Relaxed structures: R-3m KBiS2(11-20) on R-3m YOF(0001)

2 cells of KBiS2(11-20) on 8 of YOF(0001), with [1-10-1] along [1-210]; the film is strained by −0.7% and −4.5% in the plane and +1.3% along its normal. The learned potential PET-MAD placed the film on the substrate, for up to three pairs of terminations. DFT then relaxed up to 6 Å on each side of the interface, with the rest of the substrate held and the rest of the film rigid, and the same atoms of each slab alone.

The interface (18 Bi, 48 F, 18 K, 48 O, 36 S and 48 Y atoms), relaxed in r2SCAN+rVV10:
216
Lattice="-7.5721 0 0 3.786 -13.1152 0 0 0 50.4" pbc="T T F"
F -1.89 -12.018 6.71
F 1.896 -12.018 6.71
F -3.784 -8.74 6.71
F 0.002 -8.74 6.71
F -5.676 -5.461 6.71
F -1.891 -5.461 6.71
F -3.784 -2.182 6.71
F 0.002 -2.182 6.71
Y -3.786 -10.93 7.772
Y 0 -10.93 7.772
Y -1.893 -7.651 7.772
Y 1.893 -7.651 7.772
Y -3.786 -4.372 7.772
Y 0 -4.372 7.772
Y -5.679 -1.093 7.772
Y -1.893 -1.093 7.772
O -1.891 -9.836 8.343
O 1.895 -9.836 8.343
O -3.784 -6.558 8.343
O 0.002 -6.558 8.343
O -5.678 -3.279 8.343
O -1.891 -3.279 8.343
O -7.571 0 8.343
O -3.785 0 8.343
O -3.786 -10.929 10.028
O 0.001 -10.929 10.028
O -1.893 -7.65 10.028
O 1.894 -7.65 10.028
O -3.786 -4.371 10.028
O 0 -4.371 10.028
O -5.678 -1.092 10.028
O -1.893 -1.092 10.028
Y -1.894 -9.836 10.591
Y 1.892 -9.836 10.591
Y -3.787 -6.557 10.591
Y -0.001 -6.557 10.591
Y -5.68 -3.278 10.591
Y -1.894 -3.278 10.591
Y -3.787 0.001 10.591
Y -0.001 0.001 10.591
F -1.893 -12.022 11.65
F 1.893 -12.022 11.65
F -3.786 -8.743 11.65
F 0 -8.743 11.65
F -5.679 -5.465 11.65
F -1.893 -5.465 11.65
F -3.786 -2.186 11.65
F 0 -2.186 11.65
F -1.893 -9.836 13.007
F 1.893 -9.836 13.007
F -3.786 -6.558 13.007
F 0 -6.558 13.007
F -5.679 -3.279 13.007
F -1.893 -3.279 13.007
F -3.786 0 13.007
F 0 0 13.007
Y -1.893 -12.022 14.053
Y 1.893 -12.022 14.053
Y -3.786 -8.743 14.053
Y 0 -8.743 14.053
Y -5.679 -5.465 14.053
Y -1.893 -5.465 14.053
Y -3.786 -2.186 14.053
Y 0 -2.186 14.053
O -3.786 -10.929 14.609
O 0 -10.929 14.609
O -1.893 -7.65 14.609
O 1.893 -7.65 14.609
O -3.786 -4.372 14.609
O 0 -4.372 14.609
O -5.679 -1.093 14.609
O -1.893 -1.093 14.609
O -1.893 -12.022 16.326
O 1.893 -12.022 16.326
O -3.786 -8.743 16.326
O 0 -8.743 16.326
O -5.679 -5.465 16.326
O -1.893 -5.465 16.326
O -3.786 -2.186 16.326
O 0 -2.186 16.326
Y -3.786 -10.929 16.881
Y 0 -10.929 16.881
Y -1.893 -7.65 16.881
Y 1.893 -7.65 16.881
Y -3.786 -4.372 16.881
Y 0 -4.372 16.881
Y -5.679 -1.093 16.881
Y -1.893 -1.093 16.881
F -1.893 -9.836 17.927
F 1.893 -9.836 17.927
F -3.786 -6.558 17.927
F 0 -6.558 17.927
F -5.679 -3.279 17.927
F -1.893 -3.279 17.927
F -3.786 0 17.927
F 0 0 17.927
F -3.792 -10.927 19.302
F -0.006 -10.922 19.292
F -1.889 -7.652 19.301
F 1.892 -7.649 19.302
F -3.776 -4.369 19.294
F -0.002 -4.385 19.293
F -5.682 -1.096 19.29
F -1.895 -1.086 19.293
Y 0.008 -13.111 20.342
Y -1.912 -9.835 20.34
Y 0.002 -6.545 20.334
Y -5.657 -3.265 20.321
Y -0.029 0 20.323
Y 1.907 -9.83 20.364
Y -3.772 -6.571 20.371
Y -1.911 -3.301 20.353
O -1.894 -12.039 20.886
O 1.867 -12.002 20.913
O 0 -8.751 20.907
O -3.789 -8.733 20.927
O -1.892 -5.475 20.93
O -5.659 -5.45 20.893
O -3.775 -2.168 20.907
O -0.008 -2.211 20.876
O -0.057 -0.002 22.532
O -1.938 -9.856 22.576
O -3.786 -6.563 22.645
O 0.03 -6.536 22.567
O -1.935 -3.29 22.615
O -5.634 -3.248 22.57
O -3.772 -0.013 22.637
O 1.932 -9.84 22.651
Y -1.923 -12.036 23.104
Y -0.011 -8.739 23.112
Y -5.676 -5.435 23.117
Y -0.002 -2.202 23.089
Y 1.885 -12.018 23.2
Y -1.854 -5.491 23.23
Y -3.792 -2.174 23.192
Y -3.756 -8.739 23.26
F -1.81 -7.687 24.091
F 0.062 -4.304 24.122
F -0.076 -10.848 24.175
F 1.821 -7.612 24.248
F -5.841 -1 24.167
F -3.741 -11.127 24.305
F -3.817 -4.393 24.299
F -1.764 -1.16 24.3
K -0.108 -0.489 26.378
S -1.027 -5.749 26.597
S -3.388 -8.831 26.664
K 1.649 -7.195 26.721
S 0.977 -12.26 26.809
Bi -1.077 -10.596 26.914
S -5.172 -2.227 26.855
Bi -3.057 -3.836 26.96
Bi -2.185 -7.273 28.392
S -2.351 -12.003 28.688
S 0.013 -9.029 28.664
S -4.239 -5.404 28.675
K 0.686 -4.002 28.715
Bi -3.991 -0.684 28.715
K 2.626 -10.512 28.783
S -1.801 -2.395 28.754
K 1.676 -7.218 30.813
K -0.204 -0.65 30.809
S 0.988 -12.237 30.936
S -3.327 -8.769 30.927
S -0.908 -5.698 30.902
S -5.204 -2.204 30.91
Bi -1.193 -10.477 30.976
Bi -3.003 -3.965 30.974
S -2.368 -12.026 32.931
K 2.622 -10.499 32.931
S 0.04 -8.974 32.932
Bi -2.11 -7.225 32.932
S -4.261 -5.469 32.931
K 0.729 -3.941 32.931
S -1.853 -2.416 32.932
Bi -4.003 -0.667 32.932
S 0.987 -12.252 35.013
Bi -1.163 -10.504 35.013
S -3.314 -8.747 35.012
K 1.675 -7.22 35.012
S -0.906 -5.695 35.013
Bi -3.056 -3.946 35.013
S -5.207 -2.19 35.012
K -0.218 -0.663 35.012
S -2.368 -12.026 37.093
K 2.622 -10.499 37.093
S 0.04 -8.974 37.094
Bi -2.11 -7.225 37.094
S -4.261 -5.469 37.093
K 0.729 -3.941 37.093
S -1.853 -2.416 37.094
Bi -4.003 -0.667 37.094
Bi -1.159 -10.504 39.047
Bi -3.051 -3.946 39.047
S 0.993 -12.236 39.084
S -3.316 -8.768 39.087
S -0.9 -5.678 39.084
S -5.209 -2.21 39.087
K 1.676 -7.226 39.248
K -0.217 -0.668 39.248
K 2.63 -10.504 41.235
K 0.737 -3.946 41.235
S -2.363 -11.999 41.379
S 0.044 -9.018 41.381
S -4.256 -5.441 41.379
S -1.849 -2.461 41.381
Bi -2.104 -7.227 41.461
Bi -3.997 -0.669 41.461
Bi -1.16 -10.509 43.114
Bi -3.053 -3.951 43.114
S 0.981 -12.243 43.249
S -3.294 -8.764 43.249
S -0.912 -5.685 43.249
S -5.187 -2.207 43.249
K 1.677 -7.235 43.638
K -0.216 -0.677 43.638

The strained slab of R-3m KBiS2(11-20) alone (18 Bi, 18 K and 36 S atoms), relaxed in r2SCAN+rVV10:
72
Lattice="-7.5721 0 0 3.786 -13.1152 0 0 0 30.72" pbc="T T F"
K 1.667 -7.231 6.736
K -0.227 -0.675 6.736
S 0.971 -12.236 7.119
S -3.302 -8.759 7.121
S -0.921 -5.679 7.121
S -5.197 -2.203 7.115
Bi -1.172 -10.505 7.256
Bi -3.064 -3.948 7.256
Bi -2.112 -7.222 8.911
Bi -4.005 -0.663 8.906
S -2.372 -11.994 8.994
S 0.032 -9.014 8.99
S -4.264 -5.436 8.994
S -1.86 -2.457 8.99
K 2.619 -10.499 9.132
K 0.728 -3.939 9.131
K 1.666 -7.222 11.122
K -0.227 -0.665 11.126
S 0.983 -12.231 11.28
Bi -1.167 -10.5 11.319
S -3.325 -8.764 11.277
S -0.91 -5.673 11.279
Bi -3.062 -3.942 11.32
S -5.218 -2.207 11.277
S -2.378 -12.022 13.277
K 2.611 -10.495 13.277
S 0.03 -8.97 13.279
Bi -2.12 -7.221 13.278
S -4.271 -5.465 13.277
K 0.718 -3.938 13.277
S -1.863 -2.412 13.279
Bi -4.013 -0.663 13.278
S 0.976 -12.249 15.36
Bi -1.174 -10.5 15.359
S -3.325 -8.744 15.358
K 1.665 -7.216 15.358
S -0.917 -5.691 15.36
Bi -3.067 -3.942 15.359
S -5.218 -2.186 15.358
K -0.228 -0.659 15.358
S -2.378 -12.022 17.439
K 2.611 -10.495 17.44
S 0.03 -8.97 17.441
Bi -2.12 -7.221 17.44
S -4.271 -5.465 17.439
K 0.718 -3.938 17.44
S -1.863 -2.412 17.441
Bi -4.013 -0.663 17.44
S 0.983 -12.232 19.43
Bi -1.169 -10.5 19.393
S -3.326 -8.764 19.433
S -0.91 -5.674 19.43
Bi -3.062 -3.942 19.393
S -5.219 -2.206 19.433
K 1.666 -7.222 19.595
K -0.227 -0.664 19.595
K 2.619 -10.5 21.582
K 0.726 -3.943 21.582
S -2.373 -11.995 21.725
S 0.034 -9.015 21.728
S -4.266 -5.438 21.725
S -1.859 -2.457 21.728
Bi -2.114 -7.223 21.808
Bi -4.007 -0.666 21.808
Bi -1.17 -10.505 23.46
Bi -3.063 -3.948 23.46
S 0.971 -12.239 23.595
S -3.305 -8.76 23.595
S -0.922 -5.682 23.595
S -5.198 -2.203 23.595
K 1.667 -7.231 23.984
K -0.226 -0.673 23.984
